Relaxed structures from a DFT study of these cases:
- an O vacancy near the interface of amorphous SiO2 on amorphous InGaZnO4 (model 2)
- an O vacancy with added 2 H near the interface of amorphous SiO2 on amorphous InGaZnO4 (model 2)

They can include metastable forms and reference structures, such as a clean host or a free molecule. Learned potentials proposed many of the starting structures, and made any amorphous part.

A periodic cell (Ga20H2In20O149Si35Zn20, charge +2), relaxed in r2SCAN:
246
Lattice="11 0 0 0 11 0 0 0 26.7144" pbc="T T T"
In 8.619 6.13 0.094
In 0.058 8.963 0.053
Zn 9.117 1.12 0.212
O 7.116 1.545 0.214
O 3.547 8.979 0.235
Zn 10.823 3.523 0.652
O 6.718 7.029 0.776
O 6.868 9.62 0.985
O 9.809 10.477 1.013
Ga 2.548 10.409 1.09
Zn 2.732 7.442 1.286
O 9.804 7.622 1.282
Zn 6.187 0.399 1.478
Zn 3.045 2.009 1.595
O 4.236 0.211 1.721
O 4.015 6.051 1.72
O 9.556 2.403 1.762
O 1.367 9.171 1.816
H 4.414 3.853 1.945
O 8.772 5.202 1.998
O 0.83 4.438 2.121
O 1.684 0.833 2.153
Zn 10.921 6.322 2.266
In 8.577 9.169 2.271
Zn 10.629 0.738 2.381
O 3.863 3.393 2.604
In 5.751 6.68 2.597
In 7.948 3.356 2.695
O 1.637 6.899 2.952
O 6.576 1.858 3.148
In 2.864 5.25 3.334
Ga 4.479 10.346 3.429
O 7.524 7.654 3.478
O 8.858 10.817 3.528
Ga 1.581 8.625 3.646
O 6.703 5.055 3.679
O 3.471 8.863 3.693
O 6.271 10.216 3.743
In 0.041 3.628 3.83
Ga 8.49 5.967 3.764
O 0.106 1.639 4.184
Zn 1.839 0.827 4.29
Zn 4.978 2.333 4.305
O 10.165 6.562 4.263
O 3.761 0.707 4.43
O 9.092 4.021 4.4
O 4.46 6.431 4.389
Ga 7.313 0.631 4.481
O 0.829 10.035 4.629
O 1.544 4.634 5.043
Zn 10.043 0.101 5.082
Zn 6.858 8.693 5.13
O 4.32 3.872 5.281
Ga 5.668 5.238 5.346
O 1.75 7.821 5.545
Ga 3.678 7.812 5.465
O 8.575 1.374 5.673
O 5.933 1.295 5.9
O 4.999 9.096 5.985
In 0.19 6.366 6.13
O 6.617 6.788 6.133
O 8.304 9.575 6.102
Ga 2.696 3.644 6.18
O 2.312 1.824 6.264
In 9.009 3.328 6.443
O 6.902 4.234 6.433
In 4.247 0.129 6.485
Ga 1.01 9.512 6.483
O 10.875 0.036 6.925
O 9.455 5.375 7.001
O 3.965 6.69 6.983
O 2.621 9.943 7.243
Ga 7.66 5.807 7.338
Zn 8.395 0.438 7.414
Ga 0.849 1.514 7.425
Zn 6.243 2.606 7.359
O 10.904 3.097 7.396
O 10.82 8.314 7.418
Zn 5.536 7.786 7.504
Ga 8.985 8.783 7.598
O 2.843 4.136 7.918
O 8.1 2.278 8.145
O 1.05 6.074 8.143
Ga 2.978 6.01 8.36
O 8.123 7.386 8.395
O 4.457 0.614 8.534
Zn 0.178 4.435 8.827
O 8.444 10.1 8.814
Zn 3.368 2.5 8.867
O 5.423 3.027 9.031
O 1.683 1.442 9.057
O 7.227 5.166 9.074
O 5.392 8.74 9.078
In 3.515 9.724 9.149
Ga 0.654 7.807 9.219
O 2.569 7.721 9.485
O 4.224 5.78 9.772
Ga 8.722 6.129 9.829
Ga 8.623 2.682 9.874
Ga 5.671 4.623 9.935
O 0.534 9.568 10.01
O 9.996 1.471 10.103
Zn 9.836 10.519 10.13
O 9.52 4.353 10.17
O 10.314 7.065 10.201
In 6.986 8.871 10.377
In 5.261 1.303 10.455
Ga 0.72 1.948 10.52
O 3.672 2.611 10.836
O 1.051 3.8 10.762
O 3.502 10.599 11.033
O 7.367 2.107 11.118
Ga 3.757 7.057 11.127
O 7.893 7.055 11.202
O 6.084 10.597 11.327
Ga 2.743 3.902 11.65
O 8.7 9.687 11.56
In 1.587 10.089 11.736
O 5.912 4.706 11.758
Zn 10.575 4.619 11.95
O 5.354 7.856 11.868
O 0.919 1.077 12.099
O 3.028 5.66 12.217
O 2.746 8.246 12.225
In 9.664 7.903 12.275
In 7.585 0.342 12.52
Zn 6.943 3.357 12.684
O 10.824 6.274 12.807
In 6.712 6.362 12.81
In 4.406 9.633 12.766
Zn 1.511 7.012 13.14
O 0.332 9.031 13.272
O 2.568 3.396 13.407
O 6.167 1.833 13.505
O 8.111 4.706 13.515
O 10.362 3.444 13.62
O 9.023 0.728 13.833
O 8.19 7.538 13.848
O 2.466 10.447 13.783
In 0.957 2.064 13.912
O 5.658 10.468 14.175
In 3.48 5.018 14.277
O 5.287 6.173 14.415
Si 1.154 9.817 14.473
Si 9.191 4.082 14.589
Si 5.627 0.977 14.787
O 0.189 0.038 14.98
O 2.181 6.469 15.027
Si 9.542 10.979 15.14
O 4.163 1.484 15.273
O 8.952 9.5 15.305
O 8.311 3.015 15.434
Si 8.181 8.095 15.37
O 4.035 8.193 15.607
O 1.658 2.438 15.746
O 9.856 5.021 15.749
Si 5.309 7.193 15.717
O 1.444 8.872 15.738
O 6.611 8.108 15.798
Si 2.525 7.715 16.028
O 6.628 1.134 16.063
Si 3.173 2.369 16.183
O 3.882 3.945 16.179
O 9.223 0.786 16.492
Si 8.012 1.853 16.514
O 8.909 7.256 16.521
O 5.104 6.181 16.963
Si 9.396 5.832 17.086
Si 4.66 4.708 17.452
O 2.528 7.41 17.596
O 3.17 1.916 17.718
O 5.92 3.84 17.879
O 8.198 5.076 17.868
O 8.011 2.427 18.022
O 10.536 6.122 18.192
O 0.735 0.779 18.438
Si 7.409 3.834 18.523
O 3.659 4.803 18.688
Si 2.021 1.741 18.839
Si 2.554 7.875 19.148
O 1.424 3.165 19.312
O 2.945 9.429 19.334
O 9.81 9.78 19.28
Si 10.834 0.033 19.577
Si 10.843 6.529 19.738
O 1.113 7.516 19.758
O 2.871 1.017 20.024
O 3.634 7.043 19.996
O 7.392 3.917 20.135
Si 3.812 5.458 20.172
O 9.939 1.13 20.396
O 0.139 5.142 20.545
O 9.682 7.417 20.469
Si 2.531 10.506 20.483
Si 9.273 8.98 20.632
O 0.935 10.428 20.613
Si 1.28 3.993 20.694
O 5.279 5.297 20.767
O 7.686 9.032 21.03
O 2.678 4.74 21.067
Si 6.481 4.431 21.376
Si 9.392 0.581 21.827
O 0.997 2.881 21.839
O 7.765 0.537 21.931
O 9.813 9.967 21.87
O 3.179 10.214 21.91
O 5.796 3.175 22.137
Si 7.245 10.011 22.276
O 7.306 5.345 22.402
O 5.665 9.836 22.442
O 10.041 1.503 22.989
Si 4.314 10.507 22.992
O 4.617 1.073 23.211
Si 0.464 2.255 23.211
O 8.731 7.386 23.427
Si 5.206 2.53 23.465
O 9.655 5.006 23.458
Si 8.261 5.836 23.602
O 7.889 9.771 23.766
O 1.398 1.196 24.042
O 3.963 3.371 24.141
O 0.479 3.45 24.297
O 1.008 5.984 24.297
Si 8.88 8.667 24.401
O 3.799 9.895 24.4
Si 10.826 4.891 24.537
O 6.395 2.537 24.595
O 10.355 9.07 24.85
O 3.31 7.304 24.887
O 7.643 5.61 25.064
Si 2.117 6.337 25.416
Si 4.016 8.672 25.418
O 5.62 8.476 25.496
Si 1.272 1.223 25.663
Si 3.499 3.492 25.671
O 2.783 4.904 25.941
O 8.181 8.261 25.864
O 10.308 4.941 26.099
O 2.509 2.267 26.25
Si 6.408 2.816 26.176
O 10.893 1.814 26.283
O 1.573 10.748 26.251
O 4.838 3.163 26.621
O 1.364 7.099 26.634
Si 6.742 8.405 26.618
H 7.189 3.96 26.678

A periodic cell (Ga20H2In20O149Si35Zn20, charge +2), relaxed in r2SCAN:
246
Lattice="11 0 0 0 11 0 0 0 26.7144" pbc="T T T"
H 7.295 3.638 0.044
Zn 9.408 0.925 0.13
In 8.617 6.15 0.094
In 0.138 8.954 0.071
O 3.513 9.082 0.169
Zn 10.556 3.531 0.631
O 6.737 7.042 0.795
O 6.93 9.655 0.955
O 9.876 10.375 1.053
Ga 2.584 10.561 1.157
Zn 2.765 7.564 1.26
O 9.812 7.606 1.274
O 9.323 2.257 1.582
Zn 6.15 0.305 1.743
Zn 2.205 2.631 1.684
O 4.035 6.197 1.683
O 1.474 9.19 1.837
O 4.247 0.014 1.906
O 8.862 5.137 1.973
O 0.8 4.154 2.055
O 1.599 0.893 2.167
Zn 10.872 6.284 2.272
In 8.585 9.114 2.297
Zn 10.557 0.699 2.513
In 5.776 6.623 2.612
In 7.957 3.29 2.766
O 3.458 3.316 2.906
O 1.594 6.821 2.889
O 6.535 1.795 3.19
In 2.938 5.268 3.248
O 7.557 7.573 3.484
O 8.904 10.778 3.528
O 6.754 4.976 3.648
Ga 1.597 8.553 3.65
Ga 4.481 10.185 3.562
O 3.497 8.678 3.744
O 6.322 10.149 3.73
Ga 8.534 5.89 3.772
Zn 4.705 2.332 3.979
In 0.159 3.652 3.984
O 0.101 1.642 4.222
Zn 1.879 0.833 4.312
O 10.204 6.49 4.262
O 9.148 3.976 4.388
O 4.489 6.257 4.426
Ga 7.315 0.568 4.54
O 3.833 0.593 4.56
O 0.884 10 4.613
O 1.623 4.681 5.114
Zn 10.046 0.051 5.173
Zn 6.898 8.598 5.153
Ga 5.737 5.103 5.345
O 4.552 3.609 5.522
Ga 3.698 7.695 5.48
O 1.759 7.756 5.538
O 8.622 1.358 5.633
O 5.04 8.992 5.942
O 6.629 6.709 6.119
O 8.336 9.551 6.059
O 6.198 0.926 6.211
O 2.281 1.826 6.228
Ga 2.793 3.611 6.179
In 0.232 6.336 6.165
O 7.023 4.185 6.412
In 9.037 3.251 6.473
Ga 1.075 9.479 6.474
In 4.332 0.02 6.559
O 10.973 10.977 6.926
O 9.512 5.33 6.985
O 3.967 6.644 7.02
Zn 7.904 0.4 7.343
Zn 6.173 2.654 7.311
Ga 7.728 5.79 7.316
O 2.693 9.845 7.255
Ga 0.865 1.494 7.426
O 10.905 3.063 7.432
O 10.853 8.302 7.419
Zn 5.553 7.714 7.514
Ga 9.03 8.825 7.587
O 2.826 4.11 7.928
O 8.051 2.258 8.147
O 1.057 6.069 8.196
O 8.185 7.382 8.338
Ga 2.969 5.971 8.39
O 4.422 0.615 8.585
Zn 0.169 4.422 8.836
O 8.37 10.115 8.774
Zn 3.351 2.484 8.884
O 5.404 3.046 9.016
O 7.21 5.204 9.048
O 5.41 8.763 9.031
O 1.674 1.422 9.073
Ga 0.653 7.809 9.234
In 3.514 9.706 9.196
O 2.567 7.722 9.528
Ga 8.606 2.68 9.847
O 4.211 5.779 9.793
Ga 8.713 6.151 9.816
Ga 5.669 4.635 9.923
O 0.506 9.574 10.009
O 9.977 1.483 10.126
Zn 9.807 10.545 10.052
O 9.496 4.364 10.158
O 10.306 7.074 10.216
In 6.98 8.913 10.355
In 5.272 1.333 10.464
Ga 0.703 1.948 10.525
O 3.671 2.617 10.848
O 1.034 3.8 10.768
O 7.355 2.126 11.113
Ga 3.722 7.066 11.142
O 3.48 10.589 11.067
O 7.87 7.091 11.172
O 6.074 10.614 11.328
O 8.7 9.718 11.527
Ga 2.726 3.9 11.653
O 5.92 4.72 11.745
In 1.556 10.095 11.742
Zn 10.55 4.633 11.94
O 5.321 7.874 11.86
O 0.911 1.089 12.109
O 3 5.66 12.218
In 9.65 7.93 12.251
O 2.711 8.247 12.259
In 7.596 0.363 12.497
Zn 6.944 3.376 12.684
O 10.785 6.285 12.814
In 6.698 6.388 12.785
In 4.377 9.638 12.792
Zn 1.475 7.009 13.144
O 0.294 9.059 13.273
O 2.562 3.4 13.413
O 6.167 1.846 13.495
O 8.105 4.733 13.511
O 10.354 3.461 13.62
O 9.009 0.757 13.836
O 8.167 7.575 13.823
O 2.441 10.462 13.797
In 0.945 2.077 13.919
O 5.637 10.483 14.184
In 3.471 5.032 14.265
O 5.277 6.189 14.396
Si 1.126 9.833 14.475
Si 9.185 4.107 14.584
Si 5.62 0.997 14.778
O 0.17 0.057 14.995
O 2.162 6.468 15.025
Si 9.523 0.006 15.141
O 4.157 1.515 15.258
Si 8.159 8.123 15.348
O 8.927 9.53 15.303
O 8.3 3.048 15.436
O 4.013 8.208 15.572
O 9.854 5.045 15.745
Si 5.294 7.217 15.69
O 1.413 8.872 15.73
O 1.649 2.455 15.754
O 6.591 8.136 15.776
Si 2.507 7.725 16.005
O 6.614 1.165 16.061
Si 3.17 2.393 16.173
O 3.875 3.971 16.173
O 9.206 0.814 16.495
Si 7.997 1.882 16.511
O 8.889 7.28 16.496
O 5.101 6.211 16.942
Si 9.382 5.864 17.069
Si 4.651 4.744 17.438
O 2.528 7.429 17.575
O 3.184 1.942 17.712
O 5.904 3.873 17.884
O 8.185 5.109 17.852
O 7.995 2.458 18.021
O 10.514 6.164 18.184
O 0.736 0.831 18.436
Si 7.398 3.87 18.512
O 3.652 4.864 18.674
Si 2.031 1.786 18.828
Si 2.538 7.929 19.111
O 1.448 3.222 19.287
O 2.927 9.487 19.274
O 9.811 9.829 19.285
Si 10.838 0.082 19.573
Si 10.841 6.578 19.721
O 1.094 7.585 19.721
O 2.872 1.061 20.023
O 3.61 7.114 19.985
O 7.391 3.971 20.127
Si 3.818 5.534 20.147
O 9.951 1.173 20.407
O 0.167 5.198 20.53
O 9.686 7.459 20.474
Si 2.533 10.54 20.45
Si 9.289 9.025 20.637
O 0.939 10.468 20.606
Si 1.308 4.049 20.669
O 5.304 5.415 20.714
O 7.704 9.084 21.043
O 2.707 4.792 21.055
Si 6.462 4.506 21.341
Si 9.433 0.624 21.845
O 1.025 2.923 21.799
O 9.833 10.004 21.884
O 3.195 10.199 21.863
O 7.807 0.59 21.98
O 5.7 3.267 22.059
Si 7.274 10.063 22.288
O 7.273 5.372 22.42
O 5.691 9.925 22.429
Si 4.314 10.568 22.936
O 10.101 1.544 22.999
O 4.548 1.151 23.1
Si 0.52 2.318 23.189
Si 5.1 2.615 23.374
O 9.624 4.99 23.454
O 8.734 7.375 23.476
Si 8.236 5.825 23.627
O 7.889 9.784 23.788
O 1.474 1.269 24.013
O 3.866 3.429 24.084
O 0.55 3.539 24.246
O 0.942 6.102 24.262
Si 8.884 8.676 24.424
O 3.857 10.002 24.378
O 6.312 2.599 24.497
Si 10.826 4.942 24.507
O 3.268 7.428 24.798
O 10.338 9.132 24.891
O 7.617 5.555 25.088
Si 2.087 6.46 25.347
Si 4.01 8.758 25.388
O 5.613 8.507 25.509
Si 1.325 1.303 25.632
Si 3.438 3.623 25.626
O 2.748 5.042 25.87
O 8.17 8.242 25.864
H 6.476 0.62 26.009
Si 6.257 2.86 26.075
O 10.305 4.982 26.071
O 10.896 1.883 26.159
O 2.447 2.43 26.25
O 1.611 10.86 26.281
O 4.803 3.397 26.527
O 1.371 7.18 26.605
Si 6.739 8.411 26.629
O 6.634 1.304 26.679

A periodic cell (Ga20H2In20O149Si35Zn20, charge +2), relaxed in r2SCAN:
246
Lattice="11 0 0 0 11 0 0 0 26.7144" pbc="T T T"
H 7.21 3.94 0.024
In 0.053 9.049 0.042
In 8.67 6.142 0.1
Zn 9.076 1.143 0.217
O 7.027 1.528 0.159
O 3.531 9.018 0.158
Zn 10.72 3.545 0.643
O 6.724 6.917 0.743
O 6.792 9.508 0.897
Zn 5.944 0.228 1
O 9.761 10.517 0.999
Ga 2.581 10.49 1.112
Zn 2.673 7.509 1.22
O 9.736 7.749 1.252
Zn 2.268 2.503 1.644
O 3.97 6.157 1.686
O 4.263 0.056 1.781
O 9.505 2.418 1.757
H 4.394 3.596 1.819
O 1.436 9.167 1.806
O 1.082 4.028 2.083
O 9.003 5.274 2.059
O 1.667 0.819 2.195
In 8.473 9.247 2.257
Zn 10.716 6.578 2.421
Zn 10.576 0.702 2.46
O 3.817 3.345 2.563
In 5.726 6.688 2.581
In 7.995 3.389 2.789
O 1.519 6.838 2.907
In 2.858 5.259 3.245
O 6.614 1.956 3.318
O 7.491 7.651 3.434
Ga 4.578 10.263 3.454
O 8.939 10.822 3.535
O 6.753 5.052 3.622
Ga 1.642 8.589 3.637
O 3.539 8.768 3.693
Ga 8.473 6.006 3.829
O 6.378 10.179 3.751
In 0.102 3.596 3.875
Zn 4.858 2.321 4.048
O 0.141 1.611 4.219
Zn 1.902 0.789 4.323
O 9.18 4.085 4.441
O 4.458 6.304 4.38
O 10.087 6.714 4.381
O 3.874 0.638 4.479
Ga 7.361 0.643 4.47
O 0.912 10.002 4.618
O 1.633 4.608 4.988
Zn 6.901 8.678 5.129
Zn 10.06 0.068 5.172
O 4.443 3.709 5.339
Ga 5.705 5.153 5.321
Ga 3.72 7.735 5.464
O 1.791 7.759 5.524
O 8.643 1.385 5.642
O 5.047 9.017 5.954
O 6.662 6.733 6.069
O 8.343 9.584 6.077
O 6.188 0.981 6.203
O 2.336 1.791 6.236
Ga 2.76 3.601 6.151
In 0.187 6.389 6.182
O 6.963 4.199 6.399
In 4.331 0.054 6.524
In 9.054 3.271 6.478
Ga 1.088 9.484 6.471
O 10.988 10.979 6.923
O 4.016 6.639 6.988
O 9.501 5.331 7.05
O 2.708 9.859 7.236
Zn 7.91 0.397 7.309
Ga 7.702 5.793 7.308
Ga 0.884 1.492 7.419
Zn 6.225 2.643 7.353
O 10.955 3.082 7.393
O 10.858 8.31 7.416
Zn 5.586 7.741 7.491
Ga 9.029 8.836 7.592
O 2.869 4.116 7.883
O 8.083 2.272 8.147
O 1.075 6.065 8.158
O 8.166 7.396 8.331
Ga 2.993 5.98 8.352
O 4.437 0.614 8.573
Zn 0.155 4.435 8.821
O 8.373 10.129 8.777
Zn 3.368 2.493 8.868
O 5.415 3.04 9.029
O 7.2 5.214 9.041
O 5.417 8.744 9.036
O 1.691 1.431 9.064
Ga 0.668 7.814 9.23
In 3.536 9.711 9.176
O 2.577 7.725 9.494
O 4.2 5.766 9.784
Ga 8.714 6.15 9.8
Ga 8.615 2.675 9.858
Ga 5.668 4.636 9.925
O 0.511 9.574 10.007
O 9.997 1.487 10.116
Zn 9.814 10.551 10.054
O 9.496 4.364 10.154
O 10.315 7.065 10.19
In 6.996 8.91 10.345
In 5.257 1.319 10.472
Ga 0.722 1.956 10.517
O 3.666 2.622 10.838
O 1.04 3.81 10.755
O 7.361 2.116 11.114
Ga 3.731 7.061 11.13
O 3.493 10.593 11.053
O 7.883 7.085 11.169
O 6.081 10.603 11.325
O 8.711 9.713 11.524
Ga 2.73 3.909 11.647
O 5.922 4.719 11.743
In 1.568 10.098 11.735
Zn 10.555 4.633 11.932
O 5.329 7.863 11.856
O 0.923 1.091 12.1
O 3.01 5.666 12.219
In 9.658 7.926 12.248
O 2.718 8.249 12.233
In 7.595 0.354 12.5
Zn 6.941 3.369 12.68
O 10.8 6.287 12.798
In 6.705 6.385 12.785
In 4.388 9.63 12.779
Zn 1.487 7.016 13.146
O 0.311 9.048 13.272
O 2.562 3.405 13.406
O 6.162 1.838 13.489
O 8.104 4.725 13.507
O 10.352 3.454 13.606
O 9.015 0.74 13.831
O 8.177 7.567 13.822
O 2.454 10.454 13.786
In 0.948 2.077 13.91
O 5.644 10.475 14.176
In 3.474 5.031 14.269
O 5.283 6.184 14.398
Si 1.139 9.828 14.472
Si 9.184 4.094 14.576
Si 5.619 0.987 14.774
O 0.179 0.051 14.985
O 2.17 6.474 15.03
Si 9.533 10.992 15.138
O 4.156 1.501 15.255
O 8.944 9.513 15.305
O 8.301 3.031 15.424
Si 8.172 8.108 15.351
O 4.025 8.204 15.584
O 1.651 2.453 15.745
O 9.857 5.025 15.738
Si 5.302 7.207 15.697
O 1.43 8.878 15.734
O 6.604 8.12 15.782
Si 2.518 7.727 16.019
O 6.616 1.153 16.054
Si 3.17 2.383 16.169
O 3.881 3.958 16.169
O 9.21 0.801 16.489
Si 8 1.869 16.504
O 8.9 7.259 16.495
O 5.097 6.198 16.946
Si 9.393 5.842 17.068
Si 4.653 4.728 17.44
O 2.537 7.436 17.59
O 3.174 1.928 17.705
O 5.911 3.865 17.882
O 8.199 5.091 17.86
O 7.998 2.444 18.013
O 10.538 6.135 18.171
O 0.734 0.795 18.417
Si 7.404 3.853 18.516
O 3.647 4.83 18.671
Si 2.019 1.758 18.819
Si 2.549 7.899 19.141
O 1.421 3.183 19.289
O 2.943 9.451 19.336
O 9.815 9.787 19.252
Si 10.829 0.048 19.552
Si 10.843 6.541 19.715
O 1.103 7.541 19.74
O 2.864 1.041 20.011
O 3.619 7.064 19.998
O 7.392 3.939 20.131
Si 3.806 5.48 20.156
O 9.924 1.135 20.372
O 9.675 7.422 20.442
O 0.145 5.158 20.529
Si 2.521 10.533 20.476
Si 9.271 8.986 20.599
O 0.925 10.453 20.6
Si 1.283 4.006 20.674
O 5.282 5.33 20.737
O 7.681 9.041 20.982
O 2.683 4.746 21.054
Si 6.471 4.458 21.36
Si 9.391 0.582 21.805
O 0.999 2.887 21.815
O 9.803 9.966 21.847
O 7.766 0.54 21.925
O 3.152 10.261 21.915
O 5.762 3.212 22.116
Si 7.235 10.011 22.23
O 7.28 5.364 22.406
O 5.649 9.868 22.358
O 10.047 1.502 22.964
Si 4.324 10.544 22.958
O 4.639 1.102 23.203
Si 0.469 2.255 23.185
O 9.627 4.942 23.438
O 8.783 7.353 23.416
Si 5.183 2.577 23.452
Si 8.261 5.817 23.599
O 7.843 9.72 23.725
O 1.393 1.197 24.033
O 3.919 3.386 24.126
O 0.954 5.999 24.248
O 0.493 3.448 24.275
Si 8.87 8.655 24.371
O 3.863 9.932 24.38
Si 10.811 4.875 24.504
O 6.373 2.625 24.581
O 3.223 7.355 24.787
O 10.314 9.13 24.845
O 7.67 5.591 25.073
Si 2.057 6.387 25.36
O 5.577 8.332 25.439
Si 3.991 8.668 25.361
Si 1.24 1.264 25.651
Si 3.462 3.551 25.655
O 8.156 8.203 25.812
O 2.754 4.973 25.906
O 10.319 4.942 26.081
O 2.432 2.36 26.244
Si 6.372 2.866 26.168
O 10.845 1.833 26.259
O 1.565 10.81 26.279
Si 6.71 8.269 26.547
O 4.813 3.253 26.598
O 1.306 7.159 26.571

A periodic cell (Ga20H2In20O149Si35Zn20, charge +2), relaxed in r2SCAN:
246
Lattice="11 0 0 0 11 0 0 0 26.7144" pbc="T T T"
O 3.457 8.919 0.108
In 0.018 9.109 0.07
Zn 9.338 1.274 0.392
In 8.801 6.296 0.389
Zn 10.838 3.697 0.628
Zn 5.853 10.976 0.643
O 7.36 1.099 0.658
O 6.678 6.6 0.796
O 6.536 9.196 0.88
O 9.861 10.561 1.044
Ga 2.611 10.486 1.081
Zn 2.526 7.454 1.182
O 9.684 7.935 1.384
O 4.298 0.049 1.645
H 7.259 1.332 1.61
Zn 2.347 2.539 1.679
H 4.368 3.884 1.745
O 3.865 6.211 1.744
O 9.514 2.723 1.79
O 1.438 9.21 1.779
In 7.58 3.677 1.973
O 1.141 4.059 2.075
O 1.763 0.838 2.185
O 9.132 5.397 2.237
In 8.291 9.383 2.285
O 3.882 3.458 2.474
Zn 10.772 0.496 2.56
In 5.61 6.775 2.676
Zn 10.58 6.875 2.751
O 1.449 6.921 2.934
O 6.71 2.122 3.186
In 2.742 5.277 3.308
O 7.413 7.701 3.416
Ga 4.65 10.356 3.369
O 8.989 10.898 3.513
In 10.742 3.542 3.577
O 6.675 5.091 3.567
Ga 1.738 8.66 3.634
O 3.626 8.845 3.645
O 6.467 10.316 3.641
Zn 4.942 2.427 3.937
Ga 8.384 5.94 3.999
O 0.167 1.644 4.169
O 3.945 0.728 4.391
Ga 7.435 0.847 4.372
Zn 1.952 0.89 4.359
O 4.389 6.346 4.43
O 9.149 4.251 4.602
O 9.904 6.909 4.588
O 0.966 10.067 4.578
O 1.492 4.641 4.984
Zn 6.954 8.755 5.096
Zn 10.066 0.109 5.194
O 4.361 3.753 5.229
Ga 5.664 5.158 5.303
O 1.828 7.811 5.51
Ga 3.751 7.806 5.511
O 8.682 1.445 5.637
O 5.119 9.081 5.914
O 6.726 6.746 5.992
O 6.213 1.065 6.138
Ga 2.681 3.64 6.081
O 8.383 9.646 6.063
O 2.35 1.803 6.217
In 0.196 6.337 6.17
O 6.897 4.241 6.419
Ga 1.113 9.494 6.442
In 4.363 0.126 6.465
In 9.084 3.321 6.499
O 0.026 10.993 6.909
O 4.08 6.729 7.033
O 9.505 5.352 7.233
O 2.76 9.879 7.167
Zn 7.912 0.425 7.261
Ga 7.678 5.808 7.31
Ga 0.901 1.514 7.421
Zn 6.234 2.665 7.368
O 10.975 3.097 7.431
O 10.881 8.329 7.409
Zn 5.692 7.804 7.459
Ga 9.053 8.858 7.569
O 2.932 4.146 7.805
O 8.089 2.303 8.142
O 1.106 6.083 8.143
Ga 3.019 5.994 8.328
O 8.109 7.462 8.315
O 4.456 0.648 8.528
O 8.393 10.165 8.749
Zn 3.378 2.546 8.837
Zn 0.084 4.503 8.817
O 5.438 8.789 9.012
O 1.721 1.447 9.058
O 5.429 3.054 9.051
O 7.162 5.273 9.051
In 3.557 9.739 9.126
Ga 0.676 7.835 9.208
O 2.588 7.765 9.49
O 4.152 5.747 9.808
Ga 8.702 6.176 9.779
Ga 8.615 2.689 9.861
Ga 5.653 4.657 9.938
O 0.512 9.59 10.002
Zn 9.828 10.581 10.028
O 10.009 1.514 10.104
O 9.464 4.388 10.182
O 10.311 7.078 10.155
In 7.026 8.942 10.301
In 5.228 1.328 10.462
Ga 0.736 1.99 10.497
O 3.646 2.653 10.823
O 1.029 3.842 10.758
O 3.499 10.617 11.016
O 7.364 2.132 11.12
Ga 3.704 7.086 11.12
O 7.887 7.114 11.164
O 6.082 10.617 11.307
O 8.722 9.739 11.504
Ga 2.72 3.947 11.64
In 1.574 10.123 11.719
O 5.909 4.739 11.757
O 5.314 7.87 11.833
Zn 10.541 4.654 11.935
O 0.921 1.113 12.08
O 2.983 5.702 12.234
In 9.654 7.947 12.233
O 2.713 8.281 12.238
In 7.598 0.374 12.473
Zn 6.928 3.384 12.682
In 4.4 9.647 12.736
O 10.796 6.312 12.795
In 6.692 6.414 12.773
Zn 1.477 7.055 13.166
O 0.309 9.06 13.273
O 2.558 3.429 13.402
O 6.149 1.844 13.485
O 8.084 4.738 13.53
O 10.335 3.461 13.61
O 8.165 7.59 13.82
O 2.442 10.488 13.772
O 8.978 0.725 13.853
In 0.946 2.092 13.89
O 5.636 10.469 14.161
In 3.453 5.063 14.27
O 5.262 6.219 14.397
Si 1.137 9.853 14.464
Si 9.167 4.093 14.582
Si 5.608 0.979 14.758
O 0.167 0.069 14.979
O 2.168 6.503 15.084
Si 9.523 10.985 15.149
O 4.14 1.477 15.248
O 8.963 9.496 15.344
O 8.284 3.031 15.436
Si 8.16 8.107 15.355
O 4.021 8.236 15.628
O 1.64 2.457 15.733
Si 5.287 7.226 15.704
O 1.431 8.917 15.739
O 9.848 5.008 15.759
O 6.593 8.132 15.795
O 6.596 1.144 16.047
O 3.897 3.935 16.146
Si 2.513 7.771 16.06
Si 3.16 2.371 16.15
O 9.194 0.797 16.5
Si 7.979 1.858 16.499
O 8.854 7.229 16.503
O 5.066 6.199 16.944
Si 9.386 5.831 17.08
Si 4.627 4.723 17.423
O 2.523 7.543 17.65
O 3.148 1.906 17.69
O 5.891 3.903 17.931
O 8.232 5.066 17.927
O 7.954 2.423 18.015
O 10.547 6.174 18.158
O 0.727 0.728 18.452
Si 7.392 3.835 18.538
O 3.551 4.799 18.605
Si 2.004 1.72 18.807
Si 2.571 7.878 19.23
O 1.349 3.126 19.267
O 9.857 9.74 19.301
Si 10.843 0.014 19.614
O 2.986 9.403 19.565
Si 10.829 6.509 19.72
O 1.135 7.449 19.828
O 2.866 1.041 20.011
O 3.668 6.981 20.002
Si 3.714 5.381 20.112
O 7.376 3.87 20.165
O 9.913 1.063 20.458
O 0.018 5.086 20.502
O 9.668 7.378 20.474
Si 1.176 3.956 20.639
Si 9.28 8.94 20.624
Si 2.534 10.572 20.596
O 5.127 5.011 20.727
O 0.937 10.467 20.694
O 2.545 4.739 21.009
O 7.682 9.018 20.969
Si 6.382 4.282 21.368
O 0.919 2.862 21.804
Si 9.445 0.486 21.907
O 9.812 9.859 21.915
O 7.828 0.466 22.083
O 3.128 10.487 22.084
O 5.618 9.958 22.234
Si 7.215 9.952 22.231
O 5.906 3.016 22.256
O 7.01 5.346 22.414
O 10.134 1.378 23.067
Si 4.393 10.597 23.05
Si 0.476 2.277 23.22
O 4.8 1.067 23.572
O 9.238 4.641 23.583
O 8.588 7.053 23.649
Si 5.282 2.582 23.666
Si 7.932 5.582 23.681
O 7.683 9.465 23.728
O 1.534 1.377 24.074
O 3.963 3.48 24.08
O 0.379 3.532 24.238
O 0.537 6.12 24.173
O 4.076 9.827 24.425
Si 10.549 4.867 24.483
Si 8.71 8.459 24.451
O 2.889 7.462 24.601
O 6.359 2.788 24.901
O 10.13 8.975 24.917
O 7.176 5.245 25.143
Si 1.735 6.5 25.206
Si 3.89 8.523 25.324
O 5.369 7.832 25.471
Si 3.456 3.843 25.569
Si 1.439 1.417 25.695
O 2.439 5.082 25.663
O 7.983 7.959 25.873
Si 6.438 3.998 26.029
O 10.083 4.983 26.07
O 1.698 10.918 26.231
O 0.059 1.983 26.345
O 2.653 2.517 26.252
O 4.822 4.177 26.429
O 1.108 7.213 26.518
Si 6.507 7.925 26.583
